Relaxed structures from a DFT study of a regular O atom near the interface of amorphous Al2O3 on β-Ga2O3(-201)

They can include metastable forms and reference structures, such as a clean host or a free molecule. Learned potentials proposed many of the starting structures, and made any amorphous part.

A reaction's end (Al48Ga60HO162, charge +1), relaxed in r2SCAN:
271
Lattice="10.5862 0 0 0.3246 10.5813 0 0 0 25.3893" pbc="T T T"
Al 0.479 9.916 0.035
Ga 5.982 8.665 0.14
Ga 3.694 6.64 0.234
Ga 7.841 0.13 0.427
Ga 9.894 2.24 0.35
Ga 1.705 4.221 0.437
O 3.391 4.839 0.827
O 5.461 6.928 0.799
O 7.621 9.06 1.042
O 0.997 2.659 1.084
O 0.413 5.497 1.079
O 4.776 9.943 1.108
O 9.606 0.457 1.179
O 3.891 1.898 1.244
O 6.212 4.01 1.172
O 8.4 6.118 1.165
O 6.67 1.424 1.269
O 2.62 7.681 1.287
O 10.499 8.48 1.313
O 1.861 10.418 1.315
O 8.812 3.376 1.395
Ga 6.467 5.868 2.033
Ga 4.351 3.75 2.093
Ga 2.089 1.592 2.231
Ga 1.049 7.176 2.247
Ga 8.704 8.011 2.193
Ga 3.221 9.266 2.171
Ga 5.075 0.784 2.426
Ga 7.279 2.888 2.491
Ga 9.389 4.937 2.482
Ga 10.852 10.104 2.631
O 4.946 5.298 3.141
O 2.772 3.199 3.171
O 7.132 7.349 3.166
O 3.323 0.377 3.3
O 5.512 2.516 3.337
O 9.901 6.709 3.26
O 7.674 4.63 3.36
O 2.078 6.024 3.431
O 4.295 8.182 3.419
O 1.498 8.826 3.409
O 0.639 1.067 3.493
O 9.27 9.438 3.463
O 6.464 10.248 3.512
O 8.337 1.758 3.602
O 10.527 3.919 3.569
Ga 3.789 6.49 3.956
Ga 5.995 8.527 4.015
Ga 1.665 4.351 4.068
Ga 7.802 0.094 4.157
Ga 10.02 2.255 4.153
Ga 9.746 6.896 5.127
Ga 3.184 0.534 5.152
Ga 5.371 2.658 5.192
Ga 7.554 4.78 5.206
Ga 1.372 8.969 5.245
O 4.884 0.972 5.721
O 9.257 5.222 5.729
O 0.838 7.296 5.744
O 7.066 3.095 5.753
O 3.055 9.449 5.757
O 4.217 3.854 5.936
O 1.486 4.5 5.933
O 6.402 5.975 5.94
O 3.658 6.618 5.864
O 8.599 8.069 5.947
O 5.854 8.72 5.898
O 7.678 0.272 5.997
O 2.054 1.73 5.964
O 9.864 2.404 5.999
O 10.784 10.182 5.983
Ga 4.846 5.395 6.933
Ga 1.892 6.247 6.943
Ga 4.091 8.364 6.931
Ga 0.493 1.153 6.982
Ga 8.096 2.043 7.009
Ga 2.671 3.268 6.967
Ga 10.281 4.159 6.981
Ga 7.043 7.503 6.951
Ga 9.22 9.606 6.981
Ga 6.246 10.497 6.968
O 9.304 0.797 8.005
O 6.538 1.46 8.009
O 0.909 2.921 7.991
O 8.72 3.588 8.016
O 3.098 5.04 7.976
O 0.343 5.675 8.006
O 5.267 7.138 7.967
O 2.519 7.792 7.957
O 7.447 9.244 7.987
O 4.708 9.904 7.98
O 1.527 0.092 8.22
O 3.71 2.217 8.213
O 5.876 4.344 8.219
O 8.064 6.444 8.219
O 10.251 8.547 8.22
Ga 3.231 0.526 8.743
Ga 1.369 8.982 8.746
Ga 5.395 2.665 8.784
Ga 7.564 4.778 8.801
Ga 9.763 6.867 8.771
Ga 0.763 3.079 9.841
Ga 2.96 5.182 9.829
Ga 5.147 7.283 9.821
Ga 7.324 9.393 9.841
Ga 9.169 0.946 9.853
O 0.274 1.401 10.419
O 2.461 3.511 10.412
O 4.638 5.629 10.45
O 6.827 7.72 10.432
O 9.007 9.847 10.421
O 5.842 0.035 10.586
O 3.101 0.679 10.61
O 8.009 2.15 10.633
O 10.166 4.268 10.6
O 1.801 6.364 10.646
O 9.63 7.024 10.644
O 3.983 8.481 10.585
O 1.225 9.13 10.612
O 5.272 2.815 10.656
O 7.432 4.928 10.676
Ga 1.33 0.314 11.609
Ga 6.457 1.559 11.632
Ga 3.513 2.442 11.644
Ga 8.635 3.689 11.65
Ga 0.207 5.8 11.631
Ga 2.418 7.927 11.605
Ga 10.054 8.771 11.648
Ga 4.618 10.028 11.581
Ga 5.675 4.562 11.701
Ga 7.855 6.665 11.701
O 1.971 1.835 12.631
O 2.858 9.646 12.642
O 10.687 10.315 12.626
O 4.724 1.217 12.703
O 4.095 3.999 12.679
O 6.289 6.102 12.738
O 8.502 8.203 12.662
O 7.493 0.495 12.84
O 6.898 3.346 12.759
O 1.211 4.703 12.803
O 9.072 5.439 12.763
O 0.655 7.565 12.757
O 5.662 8.984 12.8
O 9.666 2.624 12.855
O 3.415 6.917 12.901
Ga 9.197 0.928 13.342
Ga 2.876 5.225 13.3
Ga 0.794 3.017 13.364
Ga 5.11 7.354 13.385
Ga 7.349 9.395 13.398
Al 2.788 9.743 14.409
Al 4.675 1.231 14.499
Al 6.874 3.401 14.55
Al 9.113 5.518 14.573
Al 0.542 7.676 14.56
O 4.433 10.189 14.932
O 6.292 1.795 15.027
O 1.285 0.242 15.131
O 8.511 3.913 15.143
O 2.739 5.111 15.122
O 10.734 6.014 15.101
O 2.154 8.247 15.139
O 9.086 1.003 15.19
O 0.731 2.905 15.195
O 5.286 7.469 15.244
O 7.25 9.544 15.241
O 3.511 2.34 15.307
O 5.617 4.557 15.257
O 7.995 6.713 15.285
O 9.978 8.777 15.378
Al 3.931 4.006 15.828
Al 6.377 6.186 15.758
Al 1.849 1.702 15.993
Al 7.303 0.681 16.13
Al 10.529 10.357 16.146
Al 9.667 2.707 16.196
Al 5.556 9.118 16.158
Al 1.335 5.232 16.375
Al 8.457 8.345 16.433
Al 2.348 8.322 16.945
O 5.623 0.195 17.056
O 0.128 1.373 17.111
O 8.041 2.178 17.127
O 10.599 4.171 17.177
O 8.74 10.157 17.226
O 2.981 4.252 17.338
O 1.518 6.785 17.331
O 6.757 8.212 17.339
O 3.95 9.066 17.25
O 6.719 5.647 17.391
O 1.046 9.459 17.448
O 2.608 1.056 17.538
H 6.132 4.848 17.685
O 9.312 7.187 17.684
Al 4.081 0.141 17.931
O 5.548 3.623 18.048
Al 1.079 0.427 18.299
Al 8.19 5.984 18.339
Al 7.189 3.039 18.411
Al 4.005 4.107 18.744
Al 0.355 7.407 18.699
O 8.471 4.264 18.842
Al 7.89 0.324 18.854
Al 10.274 4.113 18.895
Al 6.617 8.226 19.123
O 6.744 1.644 19.363
O 10.705 5.734 19.553
O 2.121 7.854 19.633
O 4.373 0.413 19.679
O 4.24 5.551 19.701
O 7.488 6.758 19.741
O 4.925 8.314 19.722
O 0.491 2.861 19.831
O 7.619 9.499 19.758
O 9.243 0.612 19.868
O 10.331 8.542 19.941
O 1.23 0.133 19.962
O 3.528 2.913 19.962
Al 3.627 7.143 20.157
Al 5.233 1.994 20.328
Al 1.978 3.05 20.796
Al 4.43 9.683 20.818
Al 10.58 1.226 20.924
Al 1.269 9.062 20.865
Al 9.106 9.529 20.934
O 5.87 3.651 20.988
Al 0.35 5.792 21.31
Al 5.076 5.255 21.365
Al 8.012 6.465 21.42
O 1.7 4.637 21.651
O 9.261 5.189 21.818
O 4.114 6.82 21.838
O 2.938 9.383 21.786
O 1.6 1.809 21.941
O 10.641 10.198 21.938
O 5.384 1.421 22.02
O 0.928 7.291 22.012
O 8.685 7.985 21.968
O 6.438 6.201 22.101
O 5.579 9.273 22.087
O 9.519 2.174 22.224
O 8.172 10.524 22.315
Al 6.189 0.022 22.765
Al 5.633 3.087 22.794
O 4.311 4.352 22.756
Al 8.914 3.695 22.907
Al 5.504 7.609 22.853
Al 9.28 0.621 23.231
Al 2.675 4.734 23.167
O 7.218 3.673 23.505
Al 3.119 9.383 23.582
Al 1.759 1.697 23.676
Al 0.999 7.338 23.749
Al 8.647 8.245 23.721
O 6.935 7.931 24.013
O 3.074 0.508 24.105
O 2.079 3.384 24.146
O 2.216 6.101 24.218
O 4.288 8.139 24.206
O 9.889 7 24.256
O 1.54 8.923 24.273
O 0.258 1.004 24.355
O 5.297 2.394 24.435
O 9.783 4.114 24.408
O 9.431 9.699 24.411
O 6.223 10.47 24.516
O 8.281 1.643 24.674
Al 4.506 0.947 25.159
Al 6.846 2.862 25.175
Al 9.597 5.618 25.311

A reaction's end (Al48Ga60HO162, charge +1), relaxed in r2SCAN:
271
Lattice="10.5862 0 0 0.3246 10.5813 0 0 0 25.3893" pbc="T T T"
Al 0.452 9.918 0.033
Ga 5.965 8.669 0.131
Ga 3.675 6.645 0.227
Ga 7.822 0.132 0.426
Ga 9.873 2.24 0.352
Ga 1.685 4.223 0.446
O 3.375 4.843 0.82
O 5.444 6.931 0.787
O 7.6 9.063 1.036
O 0.981 2.657 1.083
O 0.394 5.504 1.071
O 4.758 9.945 1.103
O 9.584 0.457 1.178
O 3.876 1.901 1.242
O 6.2 4.01 1.162
O 8.384 6.125 1.164
O 6.648 1.426 1.262
O 2.605 7.685 1.282
O 10.484 8.482 1.308
O 1.843 10.419 1.313
O 8.807 3.378 1.403
Ga 6.456 5.875 2.025
Ga 4.338 3.753 2.089
Ga 2.076 1.593 2.232
Ga 1.037 7.178 2.246
Ga 8.689 8.015 2.188
Ga 3.209 9.267 2.169
Ga 5.065 0.785 2.423
Ga 7.269 2.891 2.485
Ga 9.381 4.939 2.478
Ga 10.842 10.105 2.632
O 4.937 5.301 3.131
O 2.761 3.203 3.164
O 7.12 7.352 3.159
O 3.315 0.378 3.299
O 5.504 2.518 3.335
O 9.896 6.71 3.258
O 7.667 4.631 3.358
O 2.073 6.025 3.428
O 4.287 8.182 3.417
O 1.49 8.826 3.406
O 0.628 1.07 3.489
O 9.259 9.439 3.456
O 6.456 10.249 3.509
O 8.327 1.759 3.599
O 10.522 3.923 3.568
Ga 3.784 6.491 3.956
Ga 5.987 8.529 4.014
Ga 10.01 2.259 4.15
Ga 1.66 4.353 4.07
Ga 7.795 0.095 4.155
Ga 9.759 6.887 5.129
Ga 3.197 0.526 5.154
Ga 5.382 2.651 5.192
Ga 7.564 4.773 5.205
Ga 1.386 8.958 5.246
O 4.897 0.964 5.721
O 9.268 5.213 5.73
O 0.853 7.284 5.744
O 7.077 3.088 5.754
O 3.07 9.438 5.755
O 4.229 3.848 5.939
O 1.498 4.493 5.935
O 6.415 5.969 5.943
O 3.67 6.611 5.865
O 8.614 8.062 5.946
O 5.866 8.714 5.898
O 7.691 0.264 5.996
O 2.067 1.723 5.963
O 9.876 2.397 5.998
O 10.799 10.172 5.978
Ga 4.859 5.39 6.935
Ga 4.106 8.358 6.936
Ga 0.51 1.141 6.979
Ga 8.112 2.035 7.009
Ga 2.685 3.26 6.968
Ga 10.297 4.151 6.983
Ga 1.907 6.24 6.952
Ga 7.06 7.496 6.952
Ga 9.24 9.594 6.979
Ga 6.261 10.489 6.971
O 9.326 0.785 7.998
O 6.555 1.451 8.008
O 0.928 2.911 7.994
O 8.74 3.579 8.018
O 3.115 5.032 7.984
O 0.36 5.665 8.009
O 5.287 7.132 7.972
O 2.538 7.784 7.961
O 7.467 9.236 7.988
O 4.724 9.896 7.983
O 1.544 0.078 8.22
O 3.725 2.206 8.211
O 5.895 4.338 8.214
O 8.089 6.439 8.219
O 10.275 8.536 8.221
Ga 3.247 0.516 8.749
Ga 5.41 2.659 8.775
Ga 7.584 4.773 8.793
Ga 9.787 6.858 8.785
Ga 1.391 8.97 8.761
Ga 9.211 0.926 9.845
Ga 0.805 3.064 9.845
Ga 2.99 5.174 9.844
Ga 5.184 7.27 9.83
Ga 7.363 9.374 9.843
O 0.313 1.384 10.417
O 2.501 3.497 10.418
O 4.676 5.611 10.445
O 6.867 7.703 10.436
O 9.048 9.83 10.418
O 5.874 0.006 10.595
O 3.13 0.658 10.616
O 8.055 2.131 10.617
O 5.304 2.798 10.646
O 10.233 4.26 10.631
O 4.02 8.454 10.613
O 1.266 9.109 10.625
O 7.481 4.913 10.668
O 1.839 6.357 10.658
O 9.677 7.008 10.657
Ga 1.369 0.3 11.608
Ga 6.496 1.539 11.608
Ga 8.685 3.674 11.63
Ga 2.468 7.891 11.644
Ga 10.098 8.756 11.649
Ga 4.653 10.002 11.6
Ga 3.545 2.434 11.651
Ga 5.711 4.549 11.687
Ga 0.272 5.788 11.675
Ga 7.905 6.651 11.704
O 2.001 1.828 12.644
O 10.729 10.301 12.632
O 4.744 1.199 12.69
O 6.948 3.308 12.708
O 4.162 3.97 12.7
O 6.343 6.067 12.731
O 8.543 8.199 12.666
O 2.887 9.63 12.652
O 7.533 0.477 12.825
O 9.712 2.616 12.848
O 9.124 5.449 12.774
O 0.701 7.555 12.773
O 5.691 8.947 12.832
O 1.305 4.708 12.861
O 3.47 6.87 12.955
Ga 9.235 0.92 13.326
Ga 0.832 3.025 13.383
Ga 2.977 5.172 13.448
Ga 5.177 7.293 13.431
Ga 7.381 9.383 13.402
Al 2.791 9.761 14.41
Al 4.67 1.258 14.478
Al 6.96 3.327 14.473
Al 9.127 5.56 14.588
Al 0.59 7.666 14.574
O 4.44 10.211 14.917
O 6.315 1.745 14.968
O 1.306 0.284 15.133
O 8.542 3.929 15.08
O 0.189 6.01 15.117
O 9.105 1.017 15.178
O 0.749 2.957 15.223
O 2.183 8.266 15.152
O 5.674 4.374 15.297
O 2.889 5.064 15.27
O 8.094 6.845 15.309
O 5.314 7.487 15.285
O 7.268 9.544 15.254
O 3.516 2.312 15.359
O 10.052 8.825 15.374
Al 1.853 1.745 16.023
Al 7.323 0.693 16.102
Al 3.978 3.872 16.131
Al 5.507 9.194 16.101
Al 10.597 10.416 16.111
Al 9.647 2.767 16.197
H 6.151 4.512 16.163
Al 6.575 6.64 16.165
Al 1.346 5.181 16.434
Al 8.594 8.417 16.434
O 7.959 2.272 17.044
Al 2.342 8.335 16.959
O 5.631 0.162 17.066
O 0.12 1.41 17.117
O 10.465 4.204 17.189
O 3.948 9.088 17.243
O 8.712 10.199 17.236
O 6.929 5.347 17.291
O 1.511 6.798 17.343
O 6.724 8.071 17.315
O 2.649 4.16 17.442
O 1.058 9.5 17.436
O 2.602 1.069 17.563
O 5.126 3.533 17.703
O 9.317 7.223 17.705
Al 4.08 0.162 17.938
Al 6.983 3.3 18.169
Al 1.069 0.455 18.305
Al 8.244 5.928 18.348
Al 0.344 7.411 18.712
Al 7.791 0.468 18.837
Al 3.811 4.104 18.752
Al 10.205 4.08 18.921
O 8.428 4.228 18.941
Al 6.601 8.23 19.134
O 6.623 1.841 19.195
O 10.658 5.73 19.554
O 2.084 7.883 19.627
O 4.358 0.425 19.683
O 4.166 5.553 19.666
O 7.47 6.761 19.7
O 4.901 8.317 19.706
O 7.541 9.576 19.701
O 9.143 0.658 19.887
O 0.453 2.85 19.851
O 10.294 8.572 19.927
O 1.165 0.157 19.966
O 3.473 2.913 20.006
Al 3.585 7.156 20.136
Al 5.198 2.034 20.304
Al 1.924 3.046 20.83
Al 4.4 9.69 20.809
Al 10.517 1.248 20.922
Al 1.22 9.088 20.868
Al 9.054 9.572 20.89
O 5.807 3.693 20.953
Al 5.022 5.275 21.345
Al 0.308 5.799 21.313
Al 7.976 6.469 21.393
O 1.654 4.643 21.663
O 9.223 5.206 21.824
O 4.076 6.837 21.812
O 2.905 9.399 21.775
O 8.633 8.004 21.926
O 10.591 10.214 21.928
O 5.386 1.45 21.99
O 1.553 1.803 21.963
O 0.891 7.304 22.001
O 6.396 6.221 22.066
O 5.546 9.289 22.077
O 9.479 2.186 22.232
O 8.135 10.528 22.31
Al 6.154 0.041 22.757
Al 5.598 3.11 22.778
O 4.278 4.376 22.754
Al 5.474 7.621 22.839
Al 8.879 3.709 22.905
Al 9.245 0.628 23.229
Al 2.64 4.741 23.173
O 7.181 3.685 23.492
Al 3.091 9.391 23.573
Al 1.728 1.701 23.691
Al 0.97 7.349 23.739
Al 8.617 8.261 23.685
O 6.908 7.938 23.995
O 3.047 0.513 24.105
O 2.053 3.39 24.152
O 2.188 6.115 24.212
O 9.857 7.014 24.237
O 4.26 8.142 24.191
O 1.512 8.933 24.263
O 0.225 1.007 24.36
O 5.264 2.398 24.418
O 9.748 4.128 24.404
O 9.4 9.705 24.402
O 6.192 10.476 24.506
O 8.251 1.651 24.673
Al 4.481 0.95 25.156
Al 6.812 2.863 25.16
Al 9.575 5.634 25.302

A reaction's end (Al48Ga60HO162, charge +1), relaxed in r2SCAN:
271
Lattice="10.5862 0 0 0.3246 10.5813 0 0 0 25.3893" pbc="T T T"
Al 0.45 9.908 0.031
Ga 5.965 8.659 0.135
Ga 3.674 6.639 0.227
Ga 9.872 2.236 0.346
Ga 7.823 0.124 0.428
Ga 1.683 4.223 0.425
O 3.373 4.837 0.809
O 5.443 6.924 0.792
O 7.6 9.055 1.036
O 0.986 2.652 1.067
O 0.39 5.496 1.066
O 4.756 9.938 1.104
O 9.584 0.452 1.175
O 3.873 1.895 1.24
O 6.198 4.001 1.159
O 8.38 6.116 1.165
O 6.648 1.419 1.26
O 2.603 7.68 1.28
O 10.483 8.476 1.307
O 1.842 10.414 1.311
O 8.809 3.371 1.405
Ga 6.457 5.869 2.028
Ga 4.336 3.75 2.085
Ga 2.075 1.592 2.228
Ga 1.036 7.174 2.245
Ga 8.689 8.011 2.191
Ga 3.205 9.263 2.171
Ga 5.063 0.783 2.425
Ga 7.268 2.887 2.483
Ga 9.382 4.934 2.479
Ga 10.842 10.104 2.63
O 4.934 5.298 3.127
O 2.761 3.201 3.161
O 7.12 7.349 3.162
O 3.314 0.377 3.3
O 5.504 2.516 3.334
O 9.895 6.708 3.257
O 7.664 4.629 3.356
O 2.072 6.023 3.425
O 4.287 8.18 3.416
O 1.49 8.825 3.406
O 0.628 1.07 3.485
O 9.259 9.438 3.456
O 6.457 10.247 3.508
O 8.327 1.757 3.599
O 10.523 3.92 3.567
Ga 3.783 6.489 3.956
Ga 5.986 8.528 4.015
Ga 1.66 4.351 4.069
Ga 7.795 0.093 4.157
Ga 10.01 2.257 4.151
Ga 9.757 6.893 5.129
Ga 3.197 0.532 5.155
Ga 5.383 2.657 5.191
Ga 7.563 4.779 5.204
Ga 1.385 8.965 5.247
O 4.898 0.97 5.721
O 9.268 5.218 5.727
O 0.851 7.29 5.742
O 7.078 3.093 5.753
O 3.069 9.445 5.754
O 4.23 3.854 5.936
O 1.498 4.498 5.934
O 6.414 5.976 5.939
O 3.669 6.615 5.863
O 8.614 8.07 5.947
O 5.866 8.721 5.898
O 7.693 0.272 5.998
O 2.069 1.729 5.965
O 9.877 2.402 5.998
O 10.8 10.181 5.983
Ga 4.86 5.396 6.935
Ga 1.908 6.247 6.949
Ga 4.106 8.366 6.936
Ga 0.511 1.15 6.984
Ga 8.114 2.042 7.01
Ga 2.688 3.267 6.97
Ga 10.298 4.157 6.981
Ga 7.059 7.504 6.952
Ga 9.239 9.604 6.983
Ga 6.262 10.499 6.972
O 9.327 0.798 8.007
O 6.558 1.46 8.014
O 0.93 2.919 7.995
O 8.743 3.585 8.019
O 3.116 5.04 7.981
O 0.359 5.673 8.005
O 5.285 7.141 7.967
O 2.536 7.794 7.958
O 7.468 9.249 7.987
O 4.725 9.906 7.985
O 1.547 0.09 8.226
O 3.731 2.216 8.215
O 5.898 4.343 8.212
O 8.089 6.446 8.214
O 10.275 8.547 8.223
Ga 3.25 0.528 8.755
Ga 5.415 2.667 8.786
Ga 7.586 4.78 8.793
Ga 9.787 6.867 8.778
Ga 1.391 8.981 8.762
Ga 0.808 3.077 9.847
Ga 2.995 5.185 9.842
Ga 5.181 7.288 9.825
Ga 7.359 9.404 9.842
Ga 9.209 0.949 9.857
O 0.313 1.402 10.429
O 2.503 3.51 10.419
O 4.679 5.627 10.437
O 6.866 7.728 10.417
O 9.044 9.852 10.423
O 5.879 0.038 10.604
O 3.133 0.681 10.623
O 10.233 4.265 10.634
O 1.836 6.373 10.642
O 9.676 7.02 10.649
O 4.018 8.478 10.604
O 1.263 9.129 10.627
O 8.062 2.146 10.66
O 5.314 2.816 10.657
O 7.486 4.924 10.665
Ga 1.369 0.319 11.621
Ga 6.495 1.566 11.645
Ga 2.463 7.91 11.632
Ga 10.098 8.776 11.649
Ga 4.654 10.027 11.597
Ga 3.549 2.454 11.661
Ga 8.684 3.697 11.659
Ga 5.717 4.568 11.691
Ga 0.279 5.797 11.659
Ga 7.905 6.672 11.677
O 10.721 10.327 12.637
O 4.755 1.227 12.71
O 2.007 1.844 12.659
O 4.157 3.994 12.69
O 6.344 6.108 12.691
O 8.542 8.212 12.651
O 2.891 9.652 12.654
O 6.943 3.361 12.759
O 9.132 5.451 12.756
O 0.696 7.567 12.763
O 5.69 8.975 12.816
O 7.522 0.502 12.866
O 9.711 2.652 12.897
O 1.306 4.724 12.862
O 3.46 6.886 12.923
Ga 9.23 0.947 13.34
Ga 0.845 3.042 13.401
Ga 2.981 5.194 13.445
Ga 5.165 7.319 13.392
Ga 7.38 9.388 13.396
Al 2.814 9.783 14.415
Al 4.692 1.285 14.504
Al 6.863 3.482 14.545
Al 9.158 5.58 14.548
Al 0.594 7.677 14.564
O 4.459 10.233 14.939
O 6.308 1.844 15.031
O 0.202 6.017 15.116
O 2.191 8.275 15.13
O 1.33 0.291 15.164
O 9.12 1.036 15.197
O 0.776 2.962 15.249
O 8.519 3.992 15.162
O 8.055 6.807 15.241
O 5.305 7.484 15.233
O 7.274 9.54 15.248
O 5.71 4.678 15.298
O 2.897 5.101 15.262
O 3.579 2.379 15.387
O 10.036 8.814 15.36
Al 1.918 1.761 16.027
Al 6.471 6.344 15.956
Al 7.327 0.708 16.109
Al 4.115 3.991 16.099
Al 5.547 9.123 16.104
Al 10.571 10.389 16.138
Al 9.677 2.717 16.215
Al 1.386 5.17 16.429
Al 8.525 8.346 16.381
H 7.871 4.75 16.564
Al 2.375 8.309 16.921
O 5.666 0.116 17.079
O 0.13 1.378 17.145
O 7.999 2.256 17.088
O 10.475 4.19 17.209
O 7.336 5.285 17.213
O 3.967 9.055 17.238
O 8.717 10.178 17.219
O 1.547 6.784 17.337
O 6.687 7.933 17.263
O 2.732 4.177 17.423
O 1.065 9.439 17.46
O 2.631 1.043 17.562
O 5.25 3.62 17.747
O 9.368 7.277 17.674
Al 4.105 0.12 17.93
Al 1.102 0.419 18.301
Al 7.022 3.224 18.259
Al 8.516 5.928 18.476
Al 3.865 4.084 18.748
Al 0.38 7.506 18.653
Al 7.791 0.395 18.827
Al 10.212 3.993 18.931
O 8.452 4.15 19.029
Al 6.604 8.15 19.074
O 6.618 1.76 19.218
O 10.5 5.744 19.506
O 2.075 7.845 19.643
O 4.354 0.381 19.681
O 4.176 5.529 19.681
O 7.495 6.699 19.687
O 4.91 8.265 19.704
O 7.543 9.497 19.674
O 0.485 2.799 19.845
O 9.128 0.619 19.896
O 10.297 8.561 19.935
O 1.165 0.124 19.965
O 3.49 2.88 19.985
Al 3.582 7.125 20.146
Al 5.19 1.987 20.311
Al 1.947 3.017 20.824
Al 4.409 9.643 20.802
Al 10.518 1.212 20.918
Al 1.218 9.062 20.886
Al 9.045 9.542 20.889
O 5.811 3.656 20.951
Al 5.02 5.242 21.345
Al 0.274 5.803 21.276
Al 7.962 6.445 21.403
O 1.638 4.642 21.608
O 9.215 5.19 21.833
O 4.061 6.804 21.826
O 2.909 9.369 21.774
O 8.627 7.978 21.927
O 10.592 10.193 21.935
O 5.373 1.417 21.998
O 1.566 1.783 21.96
O 0.875 7.288 21.993
O 6.383 6.197 22.066
O 5.545 9.257 22.08
O 9.481 2.166 22.226
O 8.129 10.501 22.308
O 4.254 4.335 22.731
Al 6.148 0.011 22.759
Al 5.589 3.079 22.776
Al 5.464 7.596 22.845
Al 8.873 3.687 22.903
Al 2.619 4.741 23.139
Al 9.241 0.61 23.227
O 7.171 3.665 23.486
Al 3.087 9.374 23.573
Al 1.726 1.69 23.69
Al 0.957 7.333 23.734
Al 8.61 8.247 23.686
O 6.901 7.917 23.997
O 3.041 0.497 24.107
O 2.033 3.391 24.126
O 2.172 6.098 24.201
O 9.846 6.999 24.237
O 4.252 8.122 24.195
O 1.505 8.916 24.257
O 0.222 0.995 24.356
O 5.257 2.38 24.419
O 9.738 4.109 24.406
O 9.396 9.691 24.402
O 6.186 10.457 24.507
O 8.248 1.639 24.669
Al 4.476 0.932 25.159
Al 6.804 2.848 25.159
Al 9.567 5.619 25.301
